Relaxed structures: F-43m BeTe(110) on I4/mmm Ba2ZnN2(001)

3 cells of BeTe(110) on 4 of Ba2ZnN2(001), with [1-10] along [010]; the film is strained by +3.9% and −2.1% in the plane and +0.3% along its normal. The learned potential PET-MAD placed the film on the substrate, for up to three pairs of terminations. DFT then relaxed up to 6 Å on each side of the interface, with the rest of the substrate held and the rest of the film rigid, and the same atoms of each slab alone.

The interface (32 Ba, 30 Be, 32 N, 30 Te and 16 Zn atoms), relaxed in r2SCAN+rVV10:
140
Lattice="4.1458 0 0 0 16.5831 0 0 0 60.48" pbc="T T F"
Ba 0.011 4.144 7.577
Ba 0.011 8.29 7.577
Ba 0.011 12.436 7.577
Ba 0.011 16.581 7.577
N 2.083 2.071 7.964
N 2.083 6.216 7.964
N 2.083 10.362 7.964
N 2.083 14.508 7.964
Zn 2.076 2.073 9.77
Zn 2.076 6.219 9.77
Zn 2.076 10.364 9.77
Zn 2.076 14.51 9.77
N 2.069 2.079 11.587
N 2.069 6.224 11.587
N 2.069 10.37 11.587
N 2.069 14.516 11.587
Ba 4.143 -0.001 11.728
Ba 4.143 4.145 11.728
Ba 4.143 8.291 11.728
Ba 4.143 12.436 11.728
Ba 2.073 2.073 14.162
Ba 2.073 6.219 14.162
Ba 2.073 10.364 14.162
Ba 2.073 14.51 14.162
N 0 0 14.344
N 0 4.146 14.344
N 0 8.291 14.344
N 0 12.437 14.344
Zn 0 0 16.168
Zn 0 4.146 16.168
Zn 0 8.291 16.168
Zn 0 12.437 16.168
N 0 0 17.992
N 0 4.146 17.992
N 0 8.291 17.992
N 0 12.437 17.992
Ba 2.073 2.073 18.174
Ba 2.073 6.219 18.174
Ba 2.073 10.364 18.174
Ba 2.073 14.51 18.174
Ba 0 0 20.619
Ba 0 4.146 20.619
Ba 0 8.292 20.619
Ba 0 12.437 20.619
N 2.073 2.073 20.801
N 2.073 6.219 20.801
N 2.073 10.364 20.801
N 2.073 14.51 20.801
Zn 2.073 2.073 22.625
Zn 2.073 6.219 22.625
Zn 2.073 10.364 22.625
Zn 2.073 14.51 22.625
N 2.073 2.073 24.449
N 2.073 6.219 24.449
N 2.073 10.364 24.449
N 2.073 14.51 24.449
Ba 0 0 24.631
Ba 0 4.146 24.631
Ba 0 8.291 24.631
Ba 0 12.437 24.631
Ba 2.087 2.091 27.136
Ba 2.063 6.22 27.127
Ba 2.084 10.373 27.113
Ba 2.068 14.535 27.126
N 4.122 4.063 27.208
N 0.037 8.202 27.191
N 4.105 12.35 27.188
N 0.035 16.505 27.213
Zn 3.945 0.101 29.012
Zn 0.227 4.2 29.01
Zn 3.941 8.331 28.988
Zn 0.208 12.53 28.978
N 3.461 0.434 30.718
N 0.718 4.517 30.715
N 3.468 8.664 30.694
N 0.713 12.882 30.671
Ba 1.399 10.203 31.249
Ba 2.796 14.361 31.35
Ba 2.802 6.004 31.398
Ba 1.37 1.876 31.47
Te 1.676 4.472 34.642
Te 1.645 15.589 34.644
Te 1.722 9.997 34.761
Be 3.748 3.441 35.294
Be 3.793 8.93 35.333
Be 3.723 14.553 35.318
Be 1.689 0.262 36.765
Te 3.761 1.642 36.822
Be 1.702 5.743 36.764
Te 3.776 7.122 36.836
Be 1.687 11.352 36.798
Te 3.755 12.722 36.819
Be 3.766 3.045 38.827
Te 1.695 4.396 38.803
Be 3.767 8.575 38.823
Te 1.692 9.94 38.8
Be 3.763 14.114 38.831
Te 1.69 15.47 38.796
Be 1.692 0.275 40.812
Te 3.766 1.639 40.811
Be 1.692 5.803 40.812
Te 3.766 7.166 40.811
Be 1.692 11.33 40.812
Te 3.766 12.694 40.811
Be 3.765 3.039 42.814
Te 1.693 4.402 42.813
Be 3.765 8.566 42.814
Te 1.693 9.93 42.813
Be 3.765 14.094 42.814
Te 1.693 15.458 42.813
Be 1.692 0.275 44.817
Te 3.766 1.639 44.815
Be 1.692 5.803 44.817
Te 3.766 7.166 44.815
Be 1.692 11.33 44.817
Te 3.766 12.694 44.815
Be 3.765 3.039 46.819
Te 1.693 4.402 46.818
Be 3.765 8.566 46.819
Te 1.693 9.93 46.818
Be 3.765 14.094 46.819
Te 1.693 15.458 46.818
Be 1.694 0.29 48.793
Te 3.768 1.649 48.819
Be 1.694 5.818 48.793
Te 3.768 7.177 48.819
Be 1.694 11.345 48.793
Te 3.768 12.704 48.819
Te 1.695 4.405 50.793
Te 1.695 9.932 50.793
Te 1.695 15.46 50.793
Be 3.768 3.033 50.868
Be 3.768 8.56 50.868
Be 3.768 14.088 50.868
Be 1.694 0.693 52.331
Be 1.694 6.22 52.331
Be 1.694 11.748 52.331
Te 3.769 1.754 52.95
Te 3.769 7.282 52.95
Te 3.769 12.809 52.95

The strained slab of F-43m BeTe(110) alone (30 Be and 30 Te atoms), relaxed in r2SCAN+rVV10:
60
Lattice="4.1458 0 0 0 16.5831 0 0 0 32" pbc="T T F"
Te 1.708 4.532 6.865
Te 1.711 10.059 6.867
Te 1.708 15.587 6.865
Be 3.779 3.469 7.484
Be 3.782 8.996 7.487
Be 3.778 14.524 7.486
Be 1.708 0.285 8.947
Be 1.708 5.811 8.947
Be 1.707 11.339 8.947
Te 3.782 1.656 9.022
Te 3.783 7.183 9.024
Te 3.781 12.71 9.023
Be 3.779 3.067 11.022
Te 1.708 4.426 10.995
Be 3.777 8.596 11.023
Te 1.706 9.955 10.994
Be 3.78 14.122 11.022
Te 1.709 15.482 10.994
Be 1.705 0.288 12.997
Te 3.779 1.652 12.996
Be 1.705 5.816 12.997
Te 3.779 7.179 12.996
Be 1.705 11.343 12.997
Te 3.779 12.707 12.996
Be 3.778 3.052 14.999
Te 1.706 4.415 14.998
Be 3.778 8.579 14.999
Te 1.706 9.943 14.998
Be 3.778 14.107 14.999
Te 1.706 15.471 14.998
Be 1.705 0.288 17.002
Te 3.779 1.652 17.001
Be 1.705 5.816 17.002
Te 3.779 7.179 17.001
Be 1.705 11.343 17.002
Te 3.779 12.707 17.001
Be 3.778 3.052 19.004
Te 1.706 4.415 19.003
Be 3.778 8.579 19.004
Te 1.706 9.943 19.003
Be 3.778 14.107 19.004
Te 1.706 15.471 19.003
Be 1.706 0.303 20.978
Te 3.781 1.662 21.004
Be 1.706 5.831 20.978
Te 3.781 7.19 21.004
Be 1.706 11.358 20.978
Te 3.781 12.717 21.004
Te 1.708 4.418 22.978
Te 1.708 9.945 22.978
Te 1.708 15.473 22.978
Be 3.78 3.046 23.053
Be 3.78 8.573 23.053
Be 3.78 14.101 23.053
Be 1.707 0.706 24.516
Be 1.707 6.233 24.516
Be 1.707 11.761 24.516
Te 3.781 1.767 25.135
Te 3.781 7.295 25.135
Te 3.781 12.823 25.135
